Relaxed structures from a DFT study of an adlayer of AlF on Ir(111)

They can include metastable forms and reference structures, such as a clean host or a free molecule. Learned potentials proposed many of the starting structures, and made any amorphous part.

A slab (Al16F16Ir96), relaxed in rev-vdW-DF2 with the first 64 atoms held:
128
Lattice="10.9144 0 0 -5.4572 9.4522 0 0 0 27.5" pbc="T T F"
Ir 1.364 0.788 6
Ir 4.093 0.788 6
Ir 6.822 0.788 6
Ir 9.55 0.788 6
Ir 0 3.151 6
Ir 2.729 3.151 6
Ir 5.457 3.151 6
Ir 8.186 3.151 6
Ir -1.364 5.514 6
Ir 1.364 5.514 6
Ir 4.093 5.514 6
Ir 6.822 5.514 6
Ir -2.729 7.877 6
Ir 0 7.877 6
Ir 2.729 7.877 6
Ir 5.457 7.877 6
Ir 0 0 8.228
Ir 2.729 0 8.228
Ir 5.457 0 8.228
Ir 8.186 0 8.228
Ir -1.364 2.363 8.228
Ir 1.364 2.363 8.228
Ir 4.093 2.363 8.228
Ir 6.822 2.363 8.228
Ir -2.729 4.726 8.228
Ir 0 4.726 8.228
Ir 2.729 4.726 8.228
Ir 5.457 4.726 8.228
Ir -4.093 7.089 8.228
Ir -1.364 7.089 8.228
Ir 1.364 7.089 8.228
Ir 4.093 7.089 8.228
Ir 0 1.575 10.456
Ir 2.729 1.575 10.456
Ir 5.457 1.575 10.456
Ir 8.186 1.575 10.456
Ir -1.364 3.938 10.456
Ir 1.364 3.938 10.456
Ir 4.093 3.938 10.456
Ir 6.822 3.938 10.456
Ir -2.729 6.301 10.456
Ir 0 6.301 10.456
Ir 2.729 6.301 10.456
Ir 5.457 6.301 10.456
Ir -4.093 8.665 10.456
Ir -1.364 8.665 10.456
Ir 1.364 8.665 10.456
Ir 4.093 8.665 10.456
Ir 1.364 0.788 12.684
Ir 4.093 0.788 12.684
Ir 6.822 0.788 12.684
Ir 9.55 0.788 12.684
Ir 0 3.151 12.684
Ir 2.729 3.151 12.684
Ir 5.457 3.151 12.684
Ir 8.186 3.151 12.684
Ir -1.364 5.514 12.684
Ir 1.364 5.514 12.684
Ir 4.093 5.514 12.684
Ir 6.822 5.514 12.684
Ir -2.729 7.877 12.684
Ir 0 7.877 12.684
Ir 2.729 7.877 12.684
Ir 5.457 7.877 12.684
Ir -1.362 2.361 14.896
Ir 1.367 2.361 14.896
Ir 4.095 2.361 14.896
Ir 6.824 2.361 14.896
Ir -2.726 4.724 14.896
Ir 0.002 4.724 14.896
Ir 2.731 4.724 14.896
Ir 5.46 4.724 14.896
Ir -4.091 7.087 14.896
Ir -1.362 7.087 14.896
Ir 1.367 7.087 14.896
Ir 4.095 7.087 14.896
Ir -5.455 9.45 14.896
Ir -2.726 9.45 14.896
Ir 0.002 9.45 14.896
Ir 2.731 9.45 14.896
Ir 0.01 1.569 17.205
Ir 2.739 1.569 17.205
Ir 5.467 1.569 17.205
Ir 8.196 1.569 17.205
Ir -1.354 3.932 17.205
Ir 1.374 3.932 17.205
Ir 4.103 3.932 17.205
Ir 6.831 3.932 17.205
Ir -2.719 6.295 17.205
Ir 0.01 6.295 17.205
Ir 2.739 6.295 17.205
Ir 5.467 6.295 17.206
Ir -4.083 8.658 17.205
Ir -1.354 8.658 17.205
Ir 1.374 8.658 17.205
Ir 4.103 8.658 17.205
Al -1.354 2.356 19.091
Al 1.375 2.356 19.091
Al 4.104 2.356 19.091
Al 6.832 2.356 19.091
Al -2.718 4.719 19.091
Al 0.011 4.719 19.092
Al 2.739 4.719 19.091
Al 5.468 4.719 19.091
Al -4.082 7.082 19.091
Al -1.353 7.082 19.091
Al 1.375 7.082 19.091
Al 4.104 7.082 19.091
Al -5.446 9.445 19.091
Al -2.718 9.445 19.091
Al 0.011 9.445 19.091
Al 2.739 9.445 19.091
F 1.373 0.784 20.347
F 4.102 0.784 20.347
F 6.831 0.784 20.347
F 9.56 0.784 20.347
F 0.01 3.147 20.347
F 2.738 3.147 20.347
F 5.466 3.148 20.347
F 8.195 3.147 20.347
F -1.355 5.51 20.347
F 1.374 5.51 20.347
F 4.102 5.511 20.347
F 6.831 5.511 20.347
F -2.72 7.873 20.347
F 0.009 7.874 20.347
F 2.738 7.873 20.347
F 5.466 7.873 20.347
